Relaxed structures: amorphous Hf0.5Mg0.5O1.09N0.27 on 4H-SiC

The learned potential PET-MAD made the insulator by melting and quenching. DFT then relaxed each cell, the stacks only partly.

A cell of the glass alone (Hf24Mg24N14O51), relaxed in r2SCAN:
113
Lattice="11.3746 0.1473 0.016 0.1473 11.3836 -0.104 0.016 -0.104 11.212" pbc="T T T"
O 2.709 4.777 0.139
Hf 1.599 6.413 0.066
N 6.598 8.278 0.072
O 11.314 9.146 0.079
O 9.635 3.721 0.284
N 10.425 0.897 0.432
Mg 1.827 9.436 0.423
Hf 1.087 1.05 0.463
O 9.583 7.157 0.526
O 4.023 9.447 0.548
Mg 9.677 10.511 0.857
O 0.316 5.187 1.115
Mg 4.59 1.752 1.193
N 7.537 5.296 1.173
O 4.391 6.731 1.313
Hf 6.121 9.875 1.274
Mg 1.732 3.847 1.513
O 7.73 2.369 1.635
Hf 9.745 5.467 1.651
N 1.668 7.725 1.719
O 7.841 10.789 1.689
O 2.091 11.186 1.69
Hf 9.842 2.23 1.811
Mg 10.94 8.21 1.878
O 0.523 2.407 2.019
Mg 6.186 6.658 2.163
O 5.12 0.176 2.498
Hf 3.558 8.153 2.466
O 10.508 9.932 2.589
N 3.467 2.514 2.732
Mg 7.233 3.957 2.801
N 5.691 8.68 2.896
Hf 7.39 0.859 3.197
O 9.3 4.143 3.221
Mg 1.234 6.392 3.276
O 10.596 6.592 3.262
Hf 2.927 0.569 3.433
O 1.882 4.585 3.445
N 9.431 1.159 3.554
O 5.786 5.16 3.613
Hf 3.858 4.236 3.706
O 3.277 9.844 3.773
Mg 0.935 2.841 3.966
O 2.998 7.099 4.125
Hf 10.957 11.05 4.062
O 1.131 0.843 4.316
O 6.866 2.618 4.264
Hf 5.362 10.082 4.385
N 7.074 11.097 4.74
Mg 9.172 2.877 4.834
O 0.776 9.31 4.865
Mg 10.065 5.445 4.968
O 4.157 0.54 5.206
O 11.132 3.544 5.4
Mg 6.69 4.976 5.438
O 3.878 3.604 5.497
Hf 2.555 8.614 5.476
O 9.876 10.298 5.647
Mg 5.501 2.143 5.766
O 4.643 8.959 5.857
O 8.571 4.568 6.073
O 9.755 7.011 6.216
Hf 8.099 0.06 6.419
Hf 10.894 8.572 6.352
N 9.268 1.753 6.534
O 1.307 7.356 6.488
O 6.27 3.7 6.844
Mg 3.353 0.072 6.942
O 6.476 6.362 6.886
Mg 2.961 4.374 7.059
Hf 11.28 2.425 7.153
Mg 5.082 7.663 7.162
O 2.482 9.762 7.198
O 6.673 1.349 7.411
Mg 8.391 6.272 7.43
N 1.643 1.072 7.525
O 3.776 6.162 7.57
Hf 8.121 3.049 7.651
O 1.36 3.689 7.9
O 7.95 10.313 7.95
Hf 5.501 4.985 8.218
Mg 1.961 7.008 8.335
N 10.998 9.275 8.266
Hf 1.066 10.694 8.341
O 10.105 3.479 8.484
O 10.698 0.751 8.638
O 4.137 0.586 8.7
N 4.099 3.509 8.655
O 5.35 8.48 8.887
Mg 9.596 10.763 8.942
Hf 2.599 2.178 9.046
O 7.503 4.59 9.123
O 8.422 7.428 9.102
Hf 5.985 1.267 9.42
Mg 0.19 4.313 9.382
Hf 7.205 9.142 9.495
O 8.04 1.964 9.587
N 0.372 6.314 9.591
Hf 10.389 7.999 9.904
Mg 10.131 2.104 10.017
O 5.369 5.716 10.112
O 2.729 7.635 10.098
O 1.874 10.732 10.146
O 0.865 2.506 10.269
Mg 3.923 10.853 10.261
O 8.936 9.726 10.391
O 6.063 10.904 10.378
Hf 4.712 7.531 10.628
Mg 4.374 4.089 10.662
Mg 7.781 6.551 10.839
O 3.144 1.408 11.031
N 5.727 2.602 10.977
Hf 7.54 3.54 11.064

A cell of the glass alone (Hf24Mg24N14O51), relaxed in r2SCAN:
113
Lattice="11.1621 -0.0883 -0.1285 -0.0883 11.3112 0.1644 -0.1285 0.1644 11.2338" pbc="T T T"
O 10.594 0.308 0.043
Mg 1.974 9.517 0.312
N 9.772 5.889 0.367
Hf 5.3 2.941 0.511
Mg 4.87 8.582 0.539
N 9.588 2.989 0.629
Hf 0.169 4.468 0.611
O 2.955 7.908 0.628
O 8.006 0.143 0.671
Mg 2.508 1.291 0.938
Hf 9.383 10.045 1.078
O 6.78 4.216 1.403
O 1.243 2.756 1.505
O 5.601 1.381 1.606
Mg 10.712 1.643 1.722
O 5.729 7.16 1.668
O 10.889 8.65 1.908
O 4.263 3.704 2.087
Mg 2.168 6.848 2.05
O 2.479 10.181 2.081
Hf 10.158 6.751 2.213
O 5.484 9.835 2.167
Hf 7.085 0.071 2.425
Mg 8.329 3.313 2.358
N 0.545 5.375 2.45
Mg 2.362 4.098 2.582
Hf 5.518 5.339 2.702
O 8.203 6.916 2.736
O 0.277 0.217 2.928
N 8.247 9.789 2.867
N 3.19 1.293 3.055
O 3.529 5.869 3.088
Hf 6.618 8.223 3.086
O 7.847 1.673 3.265
Hf 0.957 9.719 3.433
Hf 3.9 10.561 3.44
Hf 4.931 2.169 3.642
O 10.641 2.409 3.693
O 1.974 7.894 3.736
O 8.841 4.27 3.991
O 5.653 0.269 4.179
Hf 1.379 1.571 4.162
O 5.828 3.905 4.179
Hf 10.936 4.365 4.331
N 5.981 6.571 4.364
O 1.823 3.602 4.457
N 10.336 6.403 4.478
O 4.735 8.868 4.516
Hf 8.316 6.168 4.722
Mg 9.095 9.772 4.7
Hf 3.721 6.984 4.784
O 2.369 10.526 4.796
Mg 8.871 2.005 4.901
O 10.994 9.305 4.955
Mg 0.661 7.611 5.284
O 7.912 8.309 5.314
O 9.456 0.183 5.567
O 4.308 2 5.619
Mg 5.884 4.955 5.875
Mg 3.108 3.489 6.037
O 3.908 5.292 5.962
Mg 6.073 8.614 5.973
N 1.284 1.309 6.208
O 2.282 7.254 6.244
N 10.652 3.921 6.395
Hf 5.701 0.7 6.504
N 7.413 1.76 6.583
Mg -0.1 10.809 6.591
N 7.88 5.772 6.665
Mg 2.52 11.147 6.672
N 6.747 10.29 7.211
O 4.87 7.764 7.328
Mg 8.498 7.998 7.28
Hf 0.536 2.662 7.592
Mg 2.738 5.793 7.587
Mg 2.924 8.585 7.563
O 1.301 9.801 7.575
Hf 8.498 11.347 7.57
Hf 9.449 5.075 7.666
O 9.716 9.599 7.667
O 3.996 10.412 7.726
O 2.209 3.802 7.793
O 5.864 4.437 7.819
O 10.615 0.939 8.3
Hf 6.926 2.851 8.327
O 5.323 1.437 8.351
N 9.865 6.929 8.592
O 7.135 7.992 8.734
Hf 0.174 8.513 8.749
Hf 5.664 6.283 8.785
O 1.868 7.411 8.816
Hf 5.564 9.394 8.75
N 8.736 3.727 8.987
O 8.157 0.975 9.175
O 3.877 5.468 9.284
Mg 3.925 0.657 9.599
O 0.382 3.131 9.782
Mg 2.478 3.935 9.825
O 4.767 7.899 9.945
Hf 9.703 2.181 10.046
Mg 0.37 11.367 10.019
O 7.02 5.864 10.193
Hf 8.57 7.177 10.23
Mg 6.734 0.66 10.43
O 6.58 2.717 10.409
Mg 2.92 6.825 10.374
O 0.211 9.437 10.434
O 5.273 10.588 10.366
O 2.275 0.139 10.536
O 3.573 2.485 10.718
Mg 7.975 4.369 11.008
O 1.821 5.302 11.153
O 8.435 8.921 11.157

A cell of the glass alone (Hf24Mg24N14O51), relaxed in r2SCAN:
113
Lattice="11.266 0.2682 -0.1964 0.2682 11.3194 -0.1396 -0.1964 -0.1396 11.1015" pbc="T T T"
O 7.191 6.158 -0.179
Hf 6.846 4.151 -0.058
Mg 3.337 5.518 0.022
Hf 0.307 5.284 0.243
N 9.461 1.146 0.408
Hf 4.438 2.281 0.445
O 3.992 7.382 0.509
Hf 8.543 7.743 0.488
O 3.411 0.133 0.585
O 1.353 9.32 0.585
O 9.741 9.413 0.653
O 7.234 11.156 0.744
N 4.917 4.279 0.8
Hf 5.447 10.259 0.783
O 6.78 8.584 0.947
O 10.812 3.764 0.979
Mg 5.735 6.814 1.079
O 10.584 6.943 1.211
Mg 1.879 11.189 1.231
O 1.979 4.712 1.404
O 7.71 3.79 1.696
Hf 9.039 11.075 1.834
Mg 9.372 2.728 1.973
O 4.985 1.383 2.183
Hf 0.331 8.596 2.215
O 8.085 6.834 2.279
Mg 3.71 7.952 2.34
O 4.907 9.543 2.525
O 1.665 1.463 2.577
Mg 6.601 2.301 2.718
N 11.122 10.766 2.674
Mg 4.367 4.591 2.849
Hf 1.238 3.571 2.907
Mg 9.932 6.39 3.033
O 8.234 1.368 3.12
N 5.019 6.524 3.114
Mg 6.953 8.566 3.077
Mg 7.236 5.247 3.228
O 2.043 8.312 3.226
O 8.514 9.783 3.324
Mg 3.565 1.206 3.552
N 10.603 2.803 3.584
O 10.679 8.011 3.778
O 6.043 3.74 3.896
N 3.068 3.473 4.055
Hf 0.348 0.76 4.158
N 0.548 4.995 4.337
O 8.868 5.405 4.418
O 2.23 0.015 4.774
O 6.845 7.678 4.838
Mg 2.51 9.396 4.823
Hf 10.016 9.697 4.807
Mg 8.649 1.389 5.041
Hf 10.263 4.136 5.078
Hf 5.072 7.037 5.061
N 4.662 1.131 5.357
Mg 0.804 7.089 5.438
O 10.332 0.389 5.51
Hf 4.984 3.146 5.548
Mg 8.36 6.941 5.682
O 0.79 9.146 5.699
O 1.029 2.128 5.756
Hf 1.954 4.125 5.797
O 7.895 11.344 5.79
O 3.92 8.515 5.904
O 5.068 5.275 6.015
O 9.156 2.866 6.327
N 9.25 8.668 6.349
Hf 2.788 1.1 6.47
O 2.401 5.923 6.578
Hf 5.918 0.313 6.84
Mg 10.931 1.745 7.003
N 3.381 3.114 6.996
O 6.147 2.45 7.176
N 0.258 4.259 7.222
N 8.635 5.944 7.415
O 6.276 9.724 7.398
Mg 8.338 10.179 7.501
O 0.392 7.378 7.56
O 4.093 11.145 7.59
Mg 0.674 9.337 7.65
Hf 4.135 5.663 7.859
O 5.671 7.135 7.855
Mg 7.975 2.312 7.98
Hf 4.484 8.982 7.966
O 1.404 0.983 8.084
Hf 9.744 7.739 8.162
Hf 9.884 4.459 8.305
Hf 1.211 5.889 8.544
O 7.368 0.514 8.554
O 9.908 2.219 8.696
Mg 4.85 2.825 8.668
O 3.279 7.271 8.664
O 10.262 9.722 8.682
Mg 1.963 2.956 8.773
Hf 7.138 6.093 8.777
O 2.225 9.555 8.766
O 5.542 4.689 9.007
O 2.843 4.727 9.148
O 8.031 4.011 9.364
N 10.509 6.086 9.353
O 8.159 7.783 9.514
Hf 2.628 0.023 9.639
N 3.389 1.928 9.761
O 4.587 9.686 9.935
O 0.439 3.551 9.954
Mg 2.55 8.176 10.367
Mg 7.454 0.711 10.458
Hf 10.69 2.118 10.531
Mg 10.803 10.32 10.458
O 6.029 2.118 10.567
O 1.489 6.422 10.554
O 0.708 0.336 10.698

A cell of the glass alone (Hf24Mg24N14O51), relaxed in r2SCAN:
113
Lattice="11.2196 0.0167 0.0412 0.0167 11.3106 0.1782 0.0412 0.1782 11.1854" pbc="T T T"
Mg 5.073 3.108 0.08
Hf 10.582 4.917 0.127
Mg 2.303 5.402 0.458
O 1.473 0.493 0.686
N 4.249 10.043 0.695
O 8.748 4.349 0.882
Hf 5.802 8.801 0.965
O 8.403 1.594 1.181
O 0.874 4.157 1.21
Hf 6.986 5.624 1.218
O 7.708 7.618 1.15
O 0.895 9.017 1.16
Hf 3.529 0.59 1.349
O 5.099 6.67 1.311
O 10.791 6.622 1.444
Mg 1.228 2.291 1.543
O 6.138 3.773 1.54
O 7.133 10.231 1.584
N 3.24 2.46 2.23
O 5.497 0.914 2.308
O 2.442 6.283 2.312
Mg 0.582 10.71 2.422
Mg 0.894 7.609 2.623
Mg 8.157 8.821 2.644
Mg 8.286 0.369 2.729
Hf 8.461 3.313 2.726
O 9.732 10.289 2.683
O 5.339 8.51 3.021
Mg 5.249 2.759 3.056
O 7.821 5.361 3.058
O 0.747 1.213 3.243
Mg 0.998 4.87 3.233
O 3.262 10.88 3.309
O 10.191 4.053 3.421
Hf 4.047 6.897 3.36
Hf 5.508 10.506 3.43
Mg 9.6 6.01 3.793
O 9.107 1.666 3.989
Hf 2.526 1.973 4.085
O 6.966 3.091 4.092
O 0.297 6.541 4.204
O 0.509 9.405 4.195
O 8.982 8.007 4.304
N 7.463 10.396 4.284
O 4.82 5.433 4.404
Mg 10.899 2.426 4.48
O 2.845 7.956 4.574
N 1.637 3.615 4.668
Hf 9.777 9.774 4.656
Mg 6.757 4.943 4.78
O 4.438 2.325 5.039
Mg 2.698 9.986 4.979
O 4.966 10.473 5.332
O 8.564 5.572 5.448
Mg 7.844 1.992 5.465
Hf 0.999 7.747 5.718
O 2.582 0.56 5.774
Mg 4.289 4.158 5.934
O 6.594 8.151 6.133
Hf 6.95 10.148 6.221
Hf 4.5 0.776 6.351
Hf 8.418 7.313 6.434
O 6.671 0.859 6.528
O 0.034 1.987 6.477
O 9.07 10.366 6.494
Mg 1.15 3.76 6.567
O 6.178 4.185 6.674
O 1.543 9.565 6.676
Mg 0.98 0.228 6.833
Mg 9.04 4.433 6.883
N 10.35 7.871 6.853
O 8.598 2.596 7.297
N 1.634 6.776 7.413
O 2.944 3.979 7.558
O 10.821 4.508 7.598
O 5.165 10.142 7.777
O 8.233 5.9 7.94
Mg 5.749 8.255 7.973
N 4.631 1.478 8.234
O 8.005 8.605 8.217
N 4.847 6.316 8.325
Hf 10.409 2.245 8.43
Hf 9.869 9.588 8.432
Hf 6.872 1.66 8.472
Hf 6.486 5.061 8.495
Hf 10.968 6.5 8.454
Mg 1.973 8.766 8.466
O 10.937 11.396 8.626
Hf 2.802 5.81 8.713
O 1.346 1.969 9.039
Hf 3.198 2.631 9.142
N 0.161 8.488 9.332
O 8.803 1.428 9.555
O 2.625 10.297 9.589
O 6.591 3.281 9.654
Hf 4.729 10.778 9.722
N 6.58 0.228 9.86
O 0.942 5.472 9.853
Mg 1.146 0.195 9.953
O 10.198 3.503 10.065
Mg 7.884 7.758 10.102
N 5.738 8.695 10.095
O 9.735 6.666 10.211
O 3.619 4.328 10.303
N 2.898 7.233 10.305
N 6.772 5.905 10.383
Hf 4.919 6.894 10.354
N 9.218 9.7 10.514
O 4.059 1.627 10.73
Mg 8.403 3.065 10.793
Hf 10.63 8.378 11.22
Hf 8.194 11.359 11.157
Mg 2.623 9.076 11.261

A cell of the glass alone (Hf24Mg24N14O51), relaxed in r2SCAN:
113
Lattice="11.327 0.1973 0.0395 0.1973 11.5267 -0.088 0.0395 -0.088 11.0134" pbc="T T T"
O 6.848 2.182 0.048
Hf 10.742 3.4 0.021
Hf 5.299 6.474 0.103
Mg 8.486 1.142 0.164
Hf 5.05 2.827 0.415
Hf 5.054 10.825 0.525
Hf 1.468 6.101 0.587
Mg 9.114 6.348 0.596
N 1.162 8.08 0.569
O 1.316 0.074 0.67
Mg 2.37 1.691 0.901
O 3.476 6.069 0.881
O 9.146 4.25 1.024
O 7.108 5.893 0.989
Hf 10.541 8.971 1.033
O 1.123 3.337 1.123
N 10.074 1.824 1.252
N 3.668 9.759 1.322
O 9.047 10.462 1.444
O 4.281 1.092 1.471
O 5.336 7.363 2.083
O 9.769 7.49 2.067
Mg 1.996 9.042 2.145
Hf 11.306 0.626 2.265
N 6.276 10.693 2.297
O 5.245 3.253 2.363
O 1.569 5.584 2.62
O 0.276 9.91 2.563
Hf 9.029 3.035 2.742
Mg 3.442 6.407 2.872
Hf 4.963 9.09 2.896
O 1.511 1.487 2.999
O 7.544 1.591 2.978
Hf 6.53 5.853 3.107
Hf 5.498 1.165 3.209
Hf 1.157 3.677 3.219
Hf 8.292 11.035 3.279
O 3.032 8.255 3.544
O 8.017 4.58 3.612
O 9.863 0.586 3.808
N 10.653 3.427 3.941
Mg 9.096 7.729 3.886
Mg 4.424 3.813 3.999
O 7.213 7.319 4.125
O 3.975 0.331 4.333
N 4.783 5.707 4.29
Mg 11.1 10.252 4.548
N 2.589 3.311 4.704
N 9.073 9.683 4.661
O 6.671 0.102 4.871
O 10.215 6.556 4.918
O 5.083 9.031 4.922
Hf 2.323 1.224 4.973
O 5.477 2.537 4.991
Mg 9.5 4.754 5.119
O 0.638 0.167 5.41
Mg 10.419 1.78 5.395
Hf 3.01 8.704 5.542
Mg 5.753 7.15 5.596
N 0.952 8.735 5.74
O 8.719 2.875 5.808
Mg 5.269 10.803 5.778
Hf 7.034 1.819 6.029
Mg 3.197 5.296 6.013
Hf 11.239 7.295 6.399
O 3.322 10.421 6.497
O 3.69 7.239 6.644
Hf 8.586 9.833 6.618
Mg 4.278 2.597 6.694
O 1.428 5.711 6.847
O 6.838 6.099 6.851
O 2.594 1.647 7.002
Mg 0.967 10.452 6.982
O 8.038 0.412 7.227
O 5.302 0.942 7.16
O 9.321 8.049 7.281
O 10.515 1.875 7.402
N 10.051 5.057 7.372
O 4.167 4.312 7.57
N 6.567 9.711 7.553
O 10.331 10.38 7.572
O 6.918 3.068 7.674
Mg 8.504 6.378 7.801
Hf 9.034 3.366 7.885
Mg 3.328 0.132 8.131
Mg 0.976 1.702 8.138
Hf 5.986 5.04 8.302
Mg 2.534 7.095 8.357
O 0.318 7.271 8.467
Hf 6.61 11.51 8.526
Mg 9.592 0.492 8.568
Hf 0.339 5.165 8.61
O 1.625 11.323 8.68
Hf 5.128 8.859 8.917
Mg 10.305 8.809 8.972
O 7.985 4.952 9.144
N 5.265 6.85 9.133
O 3.041 8.845 9.101
O 0.635 3.24 9.25
Mg 3.391 4.096 9.452
N 4.863 11.048 9.488
O 2.178 5.594 9.622
O 9.371 2.349 9.696
O 8.225 11.193 9.79
N 5.402 4.438 10.341
Hf 1.764 9.967 10.299
O 11.128 10.038 10.287
O 3.382 2.413 10.402
O 9.258 8.112 10.559
O 10.991 5.497 10.7
O 6.11 8.957 10.712
Mg 7.525 4.081 10.84
Mg 7.965 9.549 10.943

A cell of the glass alone (Hf24Mg24N14O51), relaxed in r2SCAN:
113
Lattice="11.21 -0.1428 0.0056 -0.1428 11.4072 -0.3161 0.0056 -0.3161 11.0148" pbc="T T T"
Mg 2.634 8.082 -0.054
Hf 10.297 2.641 0.047
Mg 5.645 1.052 0.512
O 9.656 6.532 0.462
Mg 3.233 4.912 0.584
O 4.072 6.77 0.626
Mg 0.192 10.572 0.617
O 5.048 9.829 0.721
Mg 6.205 4.2 0.805
O 1.16 7.152 0.887
Mg 9.55 8.421 0.851
O 10.343 0.705 1.014
Mg 5.84 7.887 1.108
Mg 1.992 1.699 1.189
O -0.039 4.433 1.224
O 8.809 3.165 1.344
O 3.888 1.194 1.394
O 7.401 0.302 1.501
O 7.229 5.776 1.504
Mg 3.369 10.668 1.603
O 6.143 2.53 1.819
O 7.833 8.702 1.843
O 2.511 3.469 1.942
Mg 9.334 4.973 2.003
O 1.447 0.188 2.343
O 4.851 4.777 2.407
N 10.634 9.304 2.381
Mg 6.29 10.2 2.372
Mg 3.661 6.911 2.603
O 2.646 8.841 2.631
Hf 7.98 1.961 2.705
Hf 4.286 2.858 2.673
Hf 0.762 7.824 2.778
Mg 1.084 4.445 2.866
O 5.462 7.492 3.04
O 1.963 6.165 3.315
O 10.121 6.668 3.27
Hf 6.393 5.801 3.524
N 4.529 10.851 3.468
Hf 8.829 8.554 3.581
Hf 0.014 -0.046 3.741
O 9.373 0.728 3.672
O 8.03 4.285 3.699
O 10.646 3.929 4.021
O 7.275 9.788 4.186
N 7.03 1.626 4.537
Hf 3.1 9.748 4.453
O 4.209 2.52 4.617
O 7.936 6.934 4.562
O 0.989 8.127 4.841
O 1.23 10.627 4.845
Hf 9.478 5.412 4.869
O 9.792 9.973 4.883
O 0.589 1.602 5.003
Hf 5.181 0.807 5.15
O 2.175 4.195 5.15
N 5.658 4.969 5.242
Hf 8.235 0.101 5.349
Mg 1.614 6.294 5.324
Mg 7.107 3.454 5.484
O 4.193 8.625 5.575
Mg 6.056 9.219 5.707
Hf 0.464 3.581 5.766
Hf 3.973 4.409 6.24
N 11.02 5.396 6.231
O 3.569 0.032 6.258
Hf 0.046 9.333 6.294
O 8.28 4.743 6.483
Hf 1.699 0.799 6.584
N 6.405 -0.137 6.667
Mg 6.634 6.025 6.724
O 2.988 6.128 6.74
O 9.065 0.779 6.992
O 6.692 7.969 7.109
Mg 3.61 8.041 7.333
O 9.725 8.327 7.321
O 1.694 8.693 7.388
N 0.807 2.512 7.547
N 0.428 10.982 7.453
O 7.119 2.662 7.678
N 3.825 2.887 7.673
Mg 10.392 6.513 7.787
O 5.291 5.155 7.998
Mg 4.548 0.235 8.064
Mg 10.53 0.98 8.254
Hf 7.47 0.605 8.367
Hf 8.535 4.006 8.474
Mg 2.129 6.129 8.497
Hf 7.981 8.342 8.521
O 4.033 9.852 8.472
O 8.646 6.19 8.685
O 2.721 0.697 8.766
Hf 2.034 10.15 8.752
Hf 5.47 3.247 8.897
Hf 2.152 2.708 9.022
N 7.315 10.188 9.147
O 0.454 6.74 9.162
O 3.45 7.374 9.2
O 5.749 1.155 9.493
N 10.197 3.87 9.613
N 9.077 1.14 9.732
Mg 4.933 6.258 9.664
Mg 5.443 9.275 9.791
N 7.13 4.219 9.939
O 2.045 4.626 9.912
N 6.612 7.474 10.106
O 9.793 9.331 10.44
O 1.067 1.909 10.586
Hf 0.143 5.46 10.631
Hf 7.848 5.963 10.62
O 4.56 3.539 10.661
O 1.876 9.692 10.694
Hf 8.633 10.938 10.685
